Relaxed point defects in V2W10N13 (P4/mbm)

Each is one defect in a periodic cell, named by the atoms that it adds and removes. Nearby atoms may have rearranged, and its site needn't be the most stable one. Unless it was free, the lattice is the bulk crystal's, which may come from another functional.

One N vacancy (N51V8W40), relaxed in r2SCAN:
99
Lattice="5.8021 -5.8021 0 11.6041 0 0 23.2082 0 16.3618" pbc="T T T"
N 5.802 -5.737 0
V 7.453 -4.552 0
V 15.756 -4.552 0
V 10.226 -4.279 0
V 12.983 -4.28 0
N 2.966 -2.901 0
N 8.638 -2.901 0
N 11.604 -2.901 0
V 10.225 -1.522 0
V 12.982 -1.523 0
V 4.152 -1.251 0
V 7.453 -1.25 0
N 5.802 -0.065 0
N 2.901 0 0
N 8.703 0 0
N 15.957 -4.35 2.008
N 7.251 -4.35 2.008
N 10.157 -4.349 2.027
N 13.052 -4.349 2.027
N 4.353 -1.452 2.008
N 7.251 -1.452 2.008
N 10.156 -1.453 2.027
N 13.052 -1.453 2.027
W 17.406 -5.798 2.132
W 8.699 -2.901 2.132
W 14.509 -2.901 2.132
W 5.802 -0.004 2.132
W 15.956 -4.351 4.047
W 18.855 -4.35 4.047
W 7.252 -1.451 4.047
W 15.957 -1.452 4.047
W 10.153 -4.352 4.052
W 13.055 -4.352 4.053
N 11.604 -2.901 4.091
N 17.406 -2.901 4.079
W 10.154 -1.45 4.053
W 13.055 -1.45 4.052
N 8.703 0 4.083
N 14.505 0 4.083
W 23.208 -5.801 6.142
N 13.055 -4.352 6.128
N 15.955 -4.352 6.124
N 18.857 -4.352 6.124
N 21.757 -4.352 6.128
W 14.505 -2.901 6.142
W 20.308 -2.901 6.142
N 15.955 -1.45 6.124
N 18.857 -1.45 6.124
N 10.153 -1.45 6.128
N 13.055 -1.45 6.128
W 11.604 -0.001 6.142
W 15.957 -4.351 8.181
W 18.856 -4.351 8.181
W 21.757 -4.352 8.181
W 24.66 -4.352 8.181
N 17.406 -2.901 8.181
N 23.208 -2.901 8.181
W 13.055 -1.45 8.181
W 15.956 -1.451 8.181
W 18.856 -1.451 8.181
W 21.757 -1.45 8.181
N 14.505 0 8.181
N 20.307 0 8.181
W 23.208 -5.801 10.22
N 21.757 -4.352 10.234
N 24.659 -4.352 10.234
N 27.559 -4.352 10.238
N 30.461 -4.352 10.238
W 20.308 -2.901 10.22
W 26.109 -2.901 10.22
N 18.857 -1.45 10.238
N 27.559 -1.45 10.238
N 21.757 -1.45 10.234
N 24.659 -1.45 10.234
W 23.208 -0.001 10.22
W 24.659 -4.352 12.309
W 27.56 -4.351 12.315
W 30.459 -4.35 12.315
W 33.361 -4.352 12.309
N 23.208 -2.901 12.271
N 29.01 -2.901 12.283
W 21.758 -1.45 12.309
W 27.561 -1.452 12.315
W 30.46 -1.451 12.315
W 24.659 -1.45 12.309
N 20.307 0 12.279
N 26.109 0 12.279
W 29.01 -5.798 14.23
W 26.113 -2.901 14.23
W 31.907 -2.901 14.23
W 29.01 -0.004 14.23
N 33.365 -4.349 14.335
N 36.26 -4.349 14.335
N 24.656 -1.453 14.335
N 33.365 -1.453 14.335
N 27.561 -4.35 14.353
N 30.459 -4.35 14.354
N 27.562 -1.452 14.354
N 30.459 -1.452 14.353
